Relaxed surfaces of BaTe2 (P63/mmc)

Miller indices refer to the conventional cell with roughly a = 5.6 Å, c = 9.7 Å. A slab's termination, or an adsorbate's site, needn't be the most stable one. Unless it was free, the lattice is the bulk crystal's, which may come from another functional.

A (0001) slab (2 Ba and 4 Te atoms), relaxed in r2SCAN+rVV10 with the first 2 atoms held:
6
Lattice="5.4689 0 0 -2.7344 4.7362 0 0 0 24.2518" pbc="T T F"
Te 0 3.157 10.713
Te 2.734 1.579 13.539
Te 0 3.157 7.91
Ba 2.734 1.579 9.322
Ba 0 3.157 14.929
Te 2.734 1.579 16.341
